Relaxed surfaces of Zn2Sn2AsP3 (C2)

Miller indices refer to the conventional cell with roughly a = 12.8 Å, b = 5.7 Å, c = 5.7 Å, beta = 116.5°. A slab's termination, or an adsorbate's site, needn't be the most stable one. Unless it was free, the lattice is the bulk crystal's, which may come from another functional.

A (31-1) slab (4 As, 12 P, 8 Sn and 8 Zn atoms), relaxed in r2SCAN with the first 16 atoms held:
32
Lattice="6.9946 0 0 -0.0087 8.0638 0 0 0 25.12" pbc="T T F"
Zn 5.25 1.037 10.435
Sn 1.687 7.011 10.45
Sn 5.214 4.968 10.463
Zn 1.715 2.974 10.557
P 0.503 1.041 11.23
P 3.994 2.893 11.222
P 0.59 4.917 11.356
As 4.107 7.129 11.389
Sn 4.014 2.972 13.745
Zn 0.574 5.063 13.731
Sn 0.547 0.929 13.759
Zn 4.034 6.999 13.852
P 2.821 5.066 14.525
P 6.312 6.918 14.518
P 2.917 0.879 14.651
As 6.434 3.09 14.685
Sn 6.328 2.991 6.745
Sn 2.933 0.932 6.95
Zn 2.874 4.982 7.739
Zn 6.313 7.078 7.75
P 5.193 5.04 7.939
P 1.655 6.962 7.921
P 5.228 1.019 8.057
As 1.659 2.954 8.055
P 5.644 1.991 16.8
Zn 3.136 1.623 16.911
Sn 6.67 7.575 16.954
Sn 3.191 5.446 17.107
Zn 6.801 3.857 17.706
P 2.055 3.407 17.902
As 2.093 7.654 17.981
P 5.472 5.719 18.183
